Relaxed point defects in Li3Ga7Ge6N16 (P63)

Each is one defect in a periodic cell, named by the atoms that it adds and removes. Nearby atoms may have rearranged, and its site needn't be the most stable one. Unless it was free, the lattice is the bulk crystal's, which may come from another functional.

C in place of one N atom (CGa28Ge24Li12N63, charge +1), loosely relaxed in r2SCAN:
128
Lattice="0 0 -10.2781 6.3341 -10.971 0 -6.3341 -10.971 0" pbc="T T T"
Ga 0.038 -20.102 -10.269
Ga -4.756 -11.919 -10.275
Ga 4.725 -11.855 -10.269
Ge 0.002 -9.191 -10.271
Ga -3.15 -9.15 -10.272
Ga 3.176 -9.13 -10.261
Ge 1.629 -6.39 -10.274
N 1.516 -17.248 -8.419
N -3.046 -14.615 -8.418
N 1.513 -11.997 -8.423
N -3.113 -9.271 -8.351
N -0.104 -9.158 -8.406
N 1.633 -6.537 -8.41
C -1.399 -6.239 -8.431
N -0.182 -3.657 -8.351
N 0.055 -20.099 -8.329
N -0.02 -14.622 -8.319
N -4.764 -11.939 -8.332
N 4.721 -11.857 -8.328
N 3.271 -9.047 -8.344
N -1.617 -17.327 -8.241
N 3.096 -14.629 -8.227
N -1.539 -11.879 -8.237
Ga 0.011 -18.277 -7.687
Ge -1.638 -15.556 -7.695
Ge 1.587 -15.548 -7.691
Ga -3.17 -12.824 -7.683
Ge 0.001 -12.749 -7.695
Ga 3.133 -12.749 -7.679
Ga -4.733 -10.084 -7.691
Ge -1.578 -10.072 -7.72
Li 1.619 -10.05 -7.74
Ga 4.771 -10.023 -7.692
Li -3.324 -7.413 -7.655
Ga 0.032 -7.369 -7.726
Ge 3.185 -7.331 -7.716
Li 1.544 -4.57 -7.748
Ge -1.678 -4.504 -7.656
Ga -0.039 -1.824 -7.684
N -1.526 -9.918 -5.852
N 0.15 -18.313 -5.778
N 1.493 -15.631 -5.833
N -1.631 -15.422 -5.836
N -3.259 -12.902 -5.773
N 0.125 -12.815 -5.836
N 3.125 -12.652 -5.769
N -4.709 -10.087 -5.76
N 4.773 -10.009 -5.759
N 3.039 -7.334 -5.849
N -1.521 -4.644 -5.798
N -0.043 -1.834 -5.761
N 1.533 -10.065 -5.664
N 0.016 -7.317 -5.726
N -3.142 -7.248 -5.664
N 1.619 -4.613 -5.673
Li -1.554 -17.387 -5.174
Ge -3.176 -14.622 -5.15
Ga -0.011 -14.619 -5.184
Li 3.146 -14.578 -5.155
Li -1.61 -11.898 -5.174
Ga 0.04 -20.102 -5.124
Ge 1.582 -17.364 -5.144
Ga -4.752 -11.915 -5.125
Ge 1.589 -11.877 -5.144
Ga 4.728 -11.856 -5.121
Ga -3.147 -9.151 -5.112
Ge 0.001 -9.19 -5.117
Ga 3.176 -9.13 -5.114
Ge -1.604 -6.361 -5.124
Ge 1.641 -6.379 -5.123
Ga 0 -3.651 -5.108
N 1.503 -17.254 -3.276
N -3.032 -14.609 -3.28
N 1.526 -12.011 -3.276
N -0.123 -9.125 -3.263
N 1.64 -6.513 -3.265
N -1.493 -6.297 -3.268
N 0.051 -20.098 -3.188
N -0.004 -14.624 -3.176
N -4.762 -11.925 -3.189
N 4.72 -11.849 -3.186
N -3.121 -9.273 -3.201
N 3.265 -9.04 -3.201
N -0.123 -3.618 -3.202
N -1.614 -17.328 -3.098
N 3.142 -14.669 -3.102
N -1.531 -11.873 -3.097
Ge -1.628 -15.559 -2.558
Ge 1.617 -15.559 -2.556
Ge 0.004 -12.752 -2.555
Ga -4.728 -10.079 -2.558
Ge -1.586 -10.063 -2.58
Li 1.616 -10.042 -2.604
Ga 4.765 -10.021 -2.558
Li -3.163 -7.331 -2.62
Ga 0.015 -7.315 -2.634
Ge 3.181 -7.32 -2.581
Li 1.562 -4.553 -2.599
Ge -1.584 -4.547 -2.61
Ga -0.033 -1.829 -2.554
Ga 0.016 -18.278 -2.549
Ga -3.17 -12.815 -2.55
Ga 3.155 -12.781 -2.545
N 1.5 -15.63 -0.695
N -1.632 -15.422 -0.698
N 0.123 -12.816 -0.696
N -1.527 -9.926 -0.709
N 3.039 -7.333 -0.709
N -1.506 -4.662 -0.746
N 0.139 -18.311 -0.633
N -3.26 -12.903 -0.636
N 3.125 -12.662 -0.632
N -4.713 -10.089 -0.618
N 4.772 -10.009 -0.619
N 0.017 -7.323 -0.637
N -0.046 -1.835 -0.612
N 1.536 -10.065 -0.534
N -3.156 -7.261 -0.541
N 1.612 -4.615 -0.517
Ga -0.009 -14.622 -0.053
Ge -1.604 -6.365 -0.059
Li -1.559 -17.385 -0.041
Ge 1.58 -17.367 -0.02
Ge -3.178 -14.623 -0.015
Li 3.161 -14.59 -0.034
Li -1.611 -11.901 -0.038
Ge 1.589 -11.878 -0.015
Ga -0.025 -3.663 -0.001

C in place of one N atom (CGa28Ge24Li12N63, atomic moments summing to 0.7 μB), loosely relaxed in r2SCAN:
128
Lattice="0 0 -10.2781 6.3341 -10.971 0 -6.3341 -10.971 0" pbc="T T T"
Ga 0.029 -20.1 -10.274
Ga -4.747 -11.918 -10.265
Ga 4.737 -11.857 -10.264
Ga 3.15 -9.154 -10.252
Ge 1.623 -6.384 -10.256
Ga 0.026 -3.65 -10.255
Ge -0.021 -9.186 -10.25
Ga -3.176 -9.144 -10.239
Ge -1.623 -6.346 -10.244
N 1.052 -16.891 -8.546
C 0.218 -15.51 -8.534
N -2.941 -14.617 -8.428
N 1.527 -12.018 -8.408
N -0.144 -9.1 -8.391
N 1.592 -6.53 -8.397
N -1.519 -6.275 -8.381
N 0.045 -20.091 -8.334
N -4.742 -11.919 -8.328
N 4.753 -11.842 -8.327
N -3.154 -9.212 -8.323
N 3.204 -9.113 -8.334
N -0.045 -3.622 -8.336
N -1.75 -17.447 -8.226
N 3.283 -14.635 -8.219
N -1.571 -11.783 -8.241
Ga -0.096 -18.289 -7.693
Ge -1.569 -15.668 -7.723
Ga -3.14 -12.817 -7.7
Ge -0.053 -12.724 -7.698
Ga 3.18 -12.728 -7.681
Ga -4.731 -10.076 -7.692
Li 1.564 -10.06 -7.72
Ge -1.62 -10.011 -7.701
Ga 4.753 -10.021 -7.698
Ge 3.091 -7.397 -7.701
Li -3.09 -7.347 -7.701
Ga -0.02 -7.306 -7.742
Li 1.634 -4.56 -7.746
Ge -1.48 -4.538 -7.693
Ga -0.001 -1.826 -7.693
Ge 1.791 -15.395 -7.516
N 0.152 -18.301 -5.797
N -1.607 -15.45 -5.85
N -3.247 -12.906 -5.785
N 0.116 -12.793 -5.811
N 3.131 -12.647 -5.769
N -4.713 -10.084 -5.754
N 4.766 -10.001 -5.758
N -1.539 -9.904 -5.83
N 2.997 -7.362 -5.83
N -1.459 -4.67 -5.827
N -0.032 -1.834 -5.753
N 1.589 -15.601 -5.702
N -0.008 -7.309 -5.729
N -3.14 -7.244 -5.676
N 1.638 -4.619 -5.667
N 1.519 -10.068 -5.647
Li -1.576 -17.403 -5.191
Ge -3.147 -14.629 -5.175
Ga -0.012 -14.608 -5.2
Li -1.619 -11.886 -5.162
Ga 0.037 -20.1 -5.133
Ge 1.592 -17.385 -5.143
Li 3.25 -14.554 -5.118
Ga -4.741 -11.917 -5.129
Ge 1.59 -11.881 -5.135
Ga 4.742 -11.851 -5.122
Ge -0.01 -9.183 -5.106
Ga -3.161 -9.14 -5.102
Ga 3.163 -9.145 -5.098
Ge -1.612 -6.358 -5.106
Ge 1.622 -6.382 -5.11
Ga 0.027 -3.649 -5.097
N 1.5 -17.282 -3.287
N -3.02 -14.606 -3.304
N 1.534 -12.021 -3.263
N 1.618 -6.517 -3.251
N 0.044 -20.104 -3.196
N 0.001 -14.628 -3.199
N -4.751 -11.925 -3.19
N 4.727 -11.848 -3.184
N -3.126 -9.258 -3.189
N -0.13 -9.116 -3.246
N 3.251 -9.052 -3.188
N -1.513 -6.294 -3.244
N -0.109 -3.625 -3.186
N -1.637 -17.341 -3.123
N 3.188 -14.662 -3.108
N -1.522 -11.869 -3.082
Ga -0.007 -18.283 -2.57
Ge -1.626 -15.566 -2.584
Ge 1.643 -15.562 -2.635
Ga -4.728 -10.079 -2.557
Ge -1.596 -10.056 -2.567
Li 1.6 -10.049 -2.591
Ga 4.761 -10.024 -2.553
Li -3.174 -7.335 -2.573
Ga -0.008 -7.31 -2.603
Ge 3.163 -7.328 -2.575
Li 1.583 -4.552 -2.596
Ge -1.563 -4.548 -2.567
Ga -0.021 -1.827 -2.554
Ga -3.164 -12.82 -2.549
Ge 0.009 -12.767 -2.542
Ga 3.166 -12.782 -2.535
N 1.559 -15.627 -0.81
N 0.11 -18.312 -0.659
N -1.619 -15.439 -0.743
N 0.124 -12.856 -0.678
N -1.551 -9.909 -0.697
N 3.008 -7.355 -0.705
N -1.477 -4.664 -0.694
N -3.254 -12.909 -0.637
N 3.129 -12.659 -0.622
N -4.722 -10.085 -0.617
N 4.76 -10.008 -0.616
N -0.018 -7.307 -0.594
N -0.035 -1.832 -0.617
N 1.501 -10.081 -0.522
N 1.644 -4.617 -0.52
N -3.179 -7.232 -0.444
Ge 1.535 -17.323 -0.099
Ga 0.044 -14.694 -0.061
Li -1.593 -17.401 -0.032
Ge -3.132 -14.631 -0.017
Li 3.174 -14.593 -0.039
Li -1.606 -11.905 -0.031
Ge 1.581 -11.898 0.001

C in place of one N atom (CGa28Ge24Li12N63, charge +3), loosely relaxed in r2SCAN:
128
Lattice="0 0 -10.2781 6.3341 -10.971 0 -6.3341 -10.971 0" pbc="T T T"
Ga 0.027 -20.126 -10.267
Ga -4.766 -11.92 -10.261
Ge -0.019 -9.223 -10.262
Ga 3.155 -9.151 -10.256
Ge -1.581 -6.366 -10.261
Ge 1.619 -6.4 -10.267
Ga -3.157 -9.223 -10.223
C 2.587 -15.082 -8.411
N -3.116 -14.601 -8.434
N 3.573 -14.436 -8.379
N 1.511 -12.078 -8.431
N -0.135 -9.168 -8.4
N 1.592 -6.536 -8.399
N -1.482 -6.326 -8.388
N 0.024 -3.61 -8.366
N 0.075 -20.042 -8.327
N -0.146 -14.708 -8.311
N -4.765 -11.899 -8.325
N 4.771 -11.792 -8.337
N -3.107 -9.294 -8.32
N 3.244 -9.074 -8.335
N -1.694 -17.343 -8.229
N -1.528 -11.92 -8.227
Ge 1.089 -16.066 -7.673
Ge -1.778 -15.567 -7.684
Ga -3.194 -12.814 -7.683
Ge -0.009 -12.815 -7.677
Ga -4.718 -10.074 -7.677
Ge -1.587 -10.116 -7.699
Li 1.566 -10.049 -7.744
Ga 4.789 -9.976 -7.688
Li -2.999 -7.457 -7.66
Ga 0.024 -7.408 -7.732
Ge 3.112 -7.363 -7.708
Li 1.634 -4.579 -7.722
Ga -0.003 -1.81 -7.682
Ga -0.15 -18.318 -7.598
Ga 3.169 -12.437 -7.616
Ge -1.17 -4.689 -7.632
N 1.452 -15.696 -5.862
N -1.673 -15.447 -5.83
N -3.277 -12.913 -5.771
N 0.117 -12.863 -5.827
N 3.117 -12.664 -5.768
N -1.54 -9.952 -5.835
N 4.755 -10.017 -5.759
N 2.997 -7.359 -5.843
N -1.474 -4.693 -5.838
N -0.055 -1.847 -5.754
N 0.111 -18.329 -5.72
N -4.729 -10.094 -5.749
N 1.513 -10.098 -5.667
N -3.166 -7.273 -5.655
N -0.018 -7.339 -5.729
N 1.597 -4.627 -5.655
Ga -0.049 -14.65 -5.181
Li 3.143 -14.609 -5.224
Li -1.628 -11.925 -5.163
Ga 0.025 -20.144 -5.105
Li -1.617 -17.399 -5.15
Ge 1.576 -17.414 -5.101
Ge -3.202 -14.625 -5.134
Ga -4.762 -11.921 -5.118
Ge 1.559 -11.901 -5.131
Ga 4.739 -11.859 -5.109
Ga -3.162 -9.187 -5.099
Ge -0.019 -9.223 -5.105
Ga 3.151 -9.152 -5.108
Ge -1.624 -6.407 -5.104
Ge 1.611 -6.397 -5.107
Ga 0.011 -3.639 -5.065
N -3.056 -14.612 -3.272
N 1.511 -12.039 -3.273
N -0.137 -9.14 -3.25
N 1.602 -6.534 -3.253
N -1.516 -6.319 -3.253
N 0.032 -20.111 -3.173
N 1.485 -17.275 -3.231
N -0.03 -14.643 -3.171
N -4.777 -11.93 -3.184
N 4.713 -11.852 -3.185
N -3.135 -9.28 -3.187
N 3.24 -9.06 -3.199
N -0.142 -3.627 -3.175
N -1.663 -17.34 -3.095
N 3.144 -14.684 -3.088
N -1.546 -11.888 -3.09
Ga -0.063 -18.294 -2.602
Ge -1.671 -15.575 -2.554
Ge 1.592 -15.542 -2.604
Ga 3.152 -12.769 -2.56
Ge -1.605 -10.078 -2.574
Li 1.595 -10.06 -2.595
Ga 4.741 -10.029 -2.552
Li -3.154 -7.373 -2.622
Ga -0.007 -7.341 -2.607
Ge 3.138 -7.346 -2.573
Ge -1.579 -4.577 -2.588
Li 1.552 -4.574 -2.605
Ga -3.19 -12.817 -2.543
Ge -0.019 -12.762 -2.549
Ga -4.736 -10.091 -2.549
Ga -0.04 -1.827 -2.547
N 1.493 -15.626 -0.695
N -1.661 -15.449 -0.698
N 0.116 -12.858 -0.69
N -1.545 -9.944 -0.704
N 3.009 -7.359 -0.703
N -1.494 -4.687 -0.707
N 0.085 -18.317 -0.636
N -3.275 -12.907 -0.632
N 3.125 -12.655 -0.643
N -4.73 -10.086 -0.609
N 4.76 -10.006 -0.614
N -0.017 -7.337 -0.591
N 1.613 -4.642 -0.551
N -0.052 -1.839 -0.61
N 1.517 -10.093 -0.517
N -3.147 -7.277 -0.428
Ge 1.583 -17.415 -0.31
Li 3.2 -14.574 -0.345
Li -1.617 -17.396 -0.031
Ge -3.206 -14.628 -0.027
Ga -0.072 -14.645 -0.041
Li -1.621 -11.926 -0.029
Ge 1.576 -11.904 -0.029
Ga 4.73 -11.851 -0.005
Ga 0.023 -3.66 -0.028

C in place of one N atom (CGa28Ge24Li12N63, charge +2, atomic moments summing to 0.7 μB), loosely relaxed in r2SCAN:
128
Lattice="0 0 -10.2781 6.3341 -10.971 0 -6.3341 -10.971 0" pbc="T T T"
Ga -4.755 -11.958 -10.277
Ga 4.724 -11.895 -10.266
Ga -3.184 -9.163 -10.251
Ge -0.028 -9.176 -10.262
Ge -1.665 -6.353 -10.262
Ga -0.019 -3.671 -10.253
N -0.638 -16.996 -8.467
C 0.771 -16.979 -8.539
N 0.051 -20.244 -8.358
N -2.963 -14.686 -8.425
N 1.568 -11.927 -8.414
N -0.143 -9.101 -8.394
N 3.312 -9.065 -8.384
N 1.57 -6.523 -8.406
N -1.58 -6.293 -8.394
N 0.059 -14.394 -8.316
N -4.739 -12.01 -8.339
N 4.732 -11.9 -8.328
N -3.159 -9.269 -8.333
N -0.127 -3.67 -8.337
N 3.148 -14.672 -8.24
N -1.539 -11.832 -8.235
Ge -1.443 -15.421 -7.707
Ge 1.58 -15.43 -7.664
Ga -3.137 -12.852 -7.692
Ga 3.153 -12.778 -7.684
Ge 0.029 -12.618 -7.676
Ga -4.696 -10.193 -7.698
Li 1.573 -10.06 -7.735
Ga 4.766 -10.114 -7.679
Ge -1.617 -10.039 -7.709
Li -3.099 -7.413 -7.701
Ga -0.105 -7.302 -7.737
Ge -1.595 -4.551 -7.703
Li 1.59 -4.558 -7.734
Ga -0.018 -1.882 -7.692
Ge 2.837 -7.551 -7.622
Ga 0.106 -18.602 -7.526
N -1.594 -15.444 -5.859
N 1.495 -15.603 -5.808
N -3.237 -12.927 -5.783
N 0.12 -12.769 -5.818
N 3.117 -12.663 -5.773
N -4.709 -10.125 -5.764
N 4.758 -10.028 -5.756
N -1.541 -9.899 -5.843
N 3.009 -7.347 -5.831
N -1.505 -4.677 -5.837
N -0.037 -1.852 -5.757
N 0.136 -18.367 -5.703
N 1.534 -10.044 -5.661
N -0.014 -7.302 -5.735
N -3.175 -7.247 -5.681
N 1.627 -4.619 -5.668
Li -1.56 -17.383 -5.18
Ge -3.155 -14.642 -5.162
Ga -0.001 -14.576 -5.167
Li 3.169 -14.583 -5.155
Li -1.621 -11.881 -5.162
Ga 0.048 -20.196 -5.083
Ge 1.58 -17.347 -5.139
Ga -4.742 -11.955 -5.122
Ge 1.599 -11.867 -5.131
Ga 4.73 -11.895 -5.118
Ga -3.173 -9.151 -5.105
Ge -0.015 -9.182 -5.11
Ga 3.182 -9.171 -5.059
Ge -1.645 -6.359 -5.107
Ge 1.587 -6.359 -5.09
Ga -0.013 -3.665 -5.107
N 1.477 -17.252 -3.284
N -3.017 -14.622 -3.292
N 1.536 -11.995 -3.268
N -0.134 -9.12 -3.255
N -1.534 -6.309 -3.251
N 0.043 -20.154 -3.181
N -0.002 -14.604 -3.177
N -4.756 -11.956 -3.189
N 4.716 -11.872 -3.187
N -3.142 -9.263 -3.195
N 3.266 -9.039 -3.167
N 1.615 -6.528 -3.245
N -0.135 -3.647 -3.197
N -1.632 -17.326 -3.123
N 3.145 -14.679 -3.096
N -1.537 -11.862 -3.093
Ga -0.009 -18.316 -2.616
Ge -1.611 -15.557 -2.563
Ge 1.61 -15.554 -2.571
Ge 0.004 -12.724 -2.553
Ga -4.721 -10.116 -2.551
Ge -1.607 -10.052 -2.577
Li 1.595 -10.034 -2.594
Li -3.2 -7.343 -2.583
Ga -0.027 -7.316 -2.612
Ge 3.177 -7.309 -2.572
Ge -1.592 -4.561 -2.578
Li 1.564 -4.547 -2.598
Ga -0.031 -1.854 -2.557
Ga -3.162 -12.828 -2.548
Ga 3.151 -12.793 -2.54
Ga 4.761 -10.059 -2.547
N 0.091 -18.392 -0.727
N 1.479 -15.636 -0.714
N -1.597 -15.428 -0.701
N 0.121 -12.774 -0.697
N -1.551 -9.904 -0.705
N 3.038 -7.319 -0.689
N -1.512 -4.677 -0.706
N -3.245 -12.927 -0.632
N 3.111 -12.672 -0.628
N -4.716 -10.128 -0.616
N 4.749 -10.047 -0.615
N -0.03 -7.302 -0.597
N -0.047 -1.858 -0.62
N 1.513 -10.04 -0.524
N -3.214 -7.251 -0.461
N 1.624 -4.62 -0.509
Li -1.51 -17.405 -0.104
Ge 1.472 -17.401 -0.096
Ga 0.012 -14.567 -0.06
Ga 0.029 -20.155 -0.033
Ge -3.149 -14.646 -0.024
Li 3.147 -14.605 -0.041
Li -1.619 -11.884 -0.038
Ge 1.596 -11.857 -0.013
Ga 3.167 -9.141 -0.045
Ge 1.603 -6.387 -0.014

C in place of one N atom (CGa56Ge48Li24N127, charge -1), relaxed in r2SCAN:
256
Lattice="6.3341 10.971 5.139 -12.6683 0 5.139 6.3341 -10.971 10.2781" pbc="T T T"
N -1.616 -0.882 1.948
N 0.045 1.839 1.949
Ga -0.035 -1.834 2.576
Ga -1.574 0.949 2.576
Ga 1.605 0.891 2.577
Ga 0.012 3.673 2.582
N -7.866 1.044 4.431
N -3.314 3.631 4.435
N 4.846 6.283 4.435
N 3.074 -1.932 4.497
N -0.046 -1.841 4.516
N -3.21 -1.697 4.504
N 1.618 0.879 4.517
N -1.57 0.96 4.518
N 0.139 3.627 4.504
N 1.524 6.298 4.462
N -4.807 0.9 4.615
N 3.19 3.704 4.62
Ge 3.164 -3.65 5.121
Li -7.945 -0.928 5.098
Ge -4.745 -0.915 5.121
Ga -1.607 -0.887 5.145
Ga 1.574 -0.947 5.146
Ga 0.036 1.84 5.144
Li -1.561 4.55 5.099
Ge 1.583 4.568 5.124
Li 3.172 7.344 5.1
Ga -0.012 -3.66 5.158
Ga -9.494 1.824 5.16
Ge -6.342 1.782 5.153
Ga -3.164 1.839 5.16
Ga 3.178 1.816 5.16
Ge -4.708 4.59 5.155
Ge 4.714 4.597 5.155
N 1.626 -6.515 7.014
N 3.303 -3.635 6.987
N -4.803 -1.047 6.993
N -6.456 1.85 7.015
N -4.706 4.448 7.018
N -7.828 4.667 7.017
N 1.503 4.676 7.003
N 4.835 4.667 7.017
N -3.031 7.331 7.003
N 1.533 9.929 7.003
N -6.334 -3.658 7.101
N -0.135 -3.628 7.072
N -11.097 -0.96 7.086
N 1.57 -0.96 7.084
N -1.615 -0.88 7.084
N -9.456 1.694 7.075
N 3.213 1.693 7.075
N 0.047 1.839 7.086
N -3.074 1.929 7.076
N 0.001 7.313 7.102
N 6.201 7.342 7.076
N -3.182 -3.712 7.177
N -7.862 -0.904 7.178
N 4.806 -0.902 7.173
N -1.62 4.609 7.185
N 3.154 7.26 7.184
Ge 3.175 -7.316 7.7
Ge -4.712 -4.6 7.718
Ge -1.579 -4.564 7.696
Li 1.562 -4.551 7.673
Ge 4.702 -4.586 7.72
Ga -9.506 -1.842 7.723
Ge -6.328 -1.783 7.718
Ga -3.174 -1.82 7.723
Ga -0.032 -1.836 7.717
Ga 3.165 -1.842 7.729
Ge -7.924 0.911 7.695
Li -4.723 0.926 7.669
Ga -1.571 0.947 7.716
Ga 1.607 0.887 7.716
Ge 4.745 0.908 7.698
Li -9.494 3.626 7.679
Ge -3.159 3.649 7.696
Li 3.169 3.625 7.672
Ga -6.333 3.658 7.666
Ga 0.017 3.66 7.727
Ga 6.334 3.655 7.668
Li -4.771 6.414 7.674
Ge -1.623 6.383 7.714
Ge 1.619 6.37 7.713
Ge 4.754 6.407 7.696
Ga -3.171 9.126 7.727
Ge 0.007 9.186 7.714
Ga 3.157 9.153 7.726
N 3.029 -7.33 9.571
N 6.47 -7.342 9.645
N -4.834 -4.667 9.577
N -1.499 -4.68 9.567
N -7.959 -4.453 9.576
N 4.702 -4.448 9.563
N -6.209 -1.854 9.576
N 3.075 -1.931 9.641
N 6.463 -1.846 9.563
N -3.208 -1.697 9.635
N -7.862 1.04 9.566
N 4.805 1.046 9.568
N -3.305 3.637 9.569
N 0.137 3.626 9.643
N 1.504 6.303 9.578
N 4.838 6.289 9.568
N -1.625 6.516 9.579
N -3.26 9.039 9.644
N 0.123 9.117 9.58
N -0.002 -7.308 9.68
N 1.62 -4.611 9.749
N -0.046 -1.841 9.655
N -4.803 0.9 9.748
N 1.617 0.881 9.655
N 7.863 0.904 9.749
N -1.57 0.959 9.655
N -6.33 3.653 9.68
N 3.186 3.71 9.75
N 6.335 3.658 9.678
N 7.956 6.358 9.747
N -6.381 9.13 9.658
N -4.71 6.357 9.754
Ga -6.335 -3.659 10.235
Li -3.167 -3.627 10.239
Li -7.945 -0.931 10.237
Li -1.558 4.553 10.238
Ga 0.001 7.311 10.225
Li 3.168 7.343 10.237
Ga 3.171 -9.128 10.305
Ga 6.367 -9.131 10.289
Ge -4.756 -6.407 10.263
Ge -1.624 -6.368 10.294
Ge 1.629 -6.376 10.297
Li 4.778 -6.402 10.252
Ga -0.01 -3.662 10.301
Ge 3.168 -3.651 10.277
Ga 6.334 -3.655 10.264
Ge -4.741 -0.916 10.26
Ga -1.607 -0.89 10.286
Ga 1.577 -0.949 10.287
Li 4.73 -0.935 10.251
Ge 7.919 -0.917 10.279
Ge -6.338 1.778 10.292
Ga -3.162 1.84 10.297
Ga 0.036 1.834 10.287
Ga 3.178 1.817 10.302
Ge 6.331 1.778 10.297
Ge -4.705 4.589 10.292
Ge 1.583 4.564 10.26
Ge 4.714 4.6 10.291
Ge 7.964 4.59 10.293
Ga -6.346 7.311 10.3
Ge -3.169 7.319 10.26
Ga -4.763 10.024 10.286
N -4.84 -6.293 12.128
N 7.861 -6.312 12.148
N 3.269 -3.652 12.146
N -4.798 -1.043 12.126
N 7.869 -1.005 12.148
N 1.496 4.683 12.132
N -3.026 7.332 12.133
N -3.126 -9.273 12.216
N -0.129 -9.118 12.157
N 3.251 -9.049 12.22
N 1.62 -6.525 12.156
N -1.506 -6.302 12.154
N -6.335 -3.657 12.238
C 6.333 -3.655 12.24
N -0.141 -3.63 12.215
N 1.569 -0.957 12.225
N -1.616 -0.88 12.224
N 3.204 1.71 12.215
N 0.043 1.84 12.224
N -6.457 1.85 12.152
N -3.075 1.931 12.211
N 6.204 1.86 12.155
N 9.593 1.937 12.215
N -4.709 4.451 12.153
N 4.834 4.669 12.152
N -7.955 -6.358 12.314
N 4.694 -6.372 12.332
N -3.186 -3.709 12.313
N 4.8 -0.878 12.332
N -1.623 4.611 12.318
Ge -1.594 -10.059 12.837
Li 1.605 -10.045 12.812
Li -3.173 -7.342 12.813
Ga -0.004 -7.313 12.807
Ge 3.173 -7.323 12.838
Ge -1.587 -4.561 12.839
Li 1.551 -4.56 12.819
Li -4.723 0.925 12.812
Ge 4.736 0.915 12.838
Li 7.941 0.939 12.819
Ge -3.163 3.649 12.835
Li 3.166 3.634 12.811
Ga 6.335 3.66 12.807
Li -4.773 6.416 12.808
Ga -6.321 -7.312 12.872
Ge -4.714 -4.606 12.859
Ge 4.732 -4.578 12.851
Ge 7.932 -4.582 12.852
Ge -6.322 -1.779 12.858
Ga -3.177 -1.819 12.872
Ga -0.031 -1.836 12.857
Ga 3.173 -1.849 12.86
Ge 6.335 -1.807 12.853
Ga 9.48 -1.824 12.86
Ga -1.574 0.947 12.858
Ga 1.607 0.887 12.856
Ga 0.014 3.658 12.865
Ge -1.627 6.38 12.857
N -4.833 -4.673 14.703
N -1.501 -4.681 14.71
N 4.693 -4.468 14.739
N 6.452 -1.83 14.74
N 4.801 1.056 14.712
N -3.305 3.638 14.706
N -4.718 -10.091 14.798
N -0.004 -7.315 14.82
N 3.073 -1.935 14.782
N -0.048 -1.841 14.796
N -3.212 -1.695 14.783
N 9.456 -1.694 14.782
N 1.616 0.879 14.797
N -1.573 0.961 14.796
N 11.097 0.962 14.797
N 0.135 3.626 14.777
N -3.151 -7.26 14.889
N 1.615 -4.615 14.898
N 7.863 0.91 14.899
N 3.182 3.713 14.889
Ga 6.334 -3.658 15.342
Ge -4.756 -6.399 15.418
Ge -1.628 -6.37 15.435
Ga -0.015 -3.661 15.444
Ge 3.165 -3.656 15.403
Li -3.178 -3.628 15.393
Ga 1.575 -0.953 15.425
Ga -1.61 -0.891 15.427
Li 4.721 -0.925 15.378
Ge 7.92 -0.912 15.403
Ga 11.055 -0.888 15.423
Ga -3.167 1.839 15.441
Ga 0.033 1.833 15.427
Ga 3.175 1.82 15.44
Ge 6.328 1.785 15.434
Li -1.558 4.552 15.378
N -0.123 -3.631 17.359
N 1.572 -0.96 17.366
N -1.616 -0.88 17.366
N 0.045 1.839 17.365
N -3.163 -3.718 17.471
N 4.804 -0.902 17.463
Ge -1.579 -4.56 17.978
Ga -0.036 -1.837 17.994
Ga -1.576 0.945 17.997
Ga 1.605 0.887 17.997
